Relaxed structures from a DFT study of gaseous Ru(OMe)3; name: trimethoxoruthenium

They can include metastable forms and fragments. An ion may have rearranged or come apart. Learned potentials proposed many of the starting structures.

The neutral form of Ru(OMe)3 (3 C, 9 H, 3 O and 1 Ru atoms, doublet), relaxed in ωB97X-D3(BJ):
16
pbc="F F F"
Ru 0.247 -0.278 -0.073
C -2.046 -0.438 -1.725
O -0.78 -0.994 -1.418
H -2.061 -0.11 -2.778
H -2.83 -1.2 -1.58
H -2.282 0.433 -1.085
C 2.692 0.957 -0.832
O 1.352 1.148 -0.415
H 2.949 -0.115 -0.909
H 3.376 1.431 -0.107
H 2.843 1.425 -1.82
C -0.727 -0.428 2.581
O 0.156 -0.983 1.622
H -1.475 -1.183 2.878
H -1.259 0.458 2.188
H -0.156 -0.123 3.474

The cation of Ru(OMe)3 (3 C, 9 H, 3 O and 1 Ru atoms, charge +1, triplet), relaxed in ωB97X-D3(BJ):
16
pbc="F F F"
Ru 0.179 -0.318 -0.049
C -2.108 -0.397 -1.942
O -0.859 -0.845 -1.38
H -1.943 -0.229 -3.015
H -2.852 -1.19 -1.786
H -2.427 0.535 -1.452
C 2.693 0.927 -0.834
O 1.322 0.999 -0.404
H 3.01 -0.123 -0.929
H 3.307 1.445 -0.084
H 2.767 1.437 -1.806
C -0.661 -0.421 2.797
O 0.075 -0.845 1.634
H -1.3 -1.257 3.114
H -1.273 0.46 2.553
H 0.07 -0.177 3.581

The anion of Ru(OMe)3 (3 C, 9 H, 3 O and 1 Ru atoms, charge -1, triplet), relaxed in ωB97X-D3(BJ):
16
pbc="F F F"
Ru 0.117 0.276 -1.079
C -2.593 -0.89 -1.402
O -1.44 -0.422 -2.018
H -3.183 -1.53 -2.097
H -2.362 -1.496 -0.501
H -3.265 -0.064 -1.075
C 2.834 0.816 -0.049
O 1.713 1.346 -0.675
H 3.397 0.112 -0.702
H 2.579 0.253 0.875
H 3.541 1.626 0.242
C -0.272 0.019 1.718
O -0.053 -0.734 0.565
H -1.296 0.454 1.757
H 0.441 0.863 1.826
H -0.158 -0.63 2.615
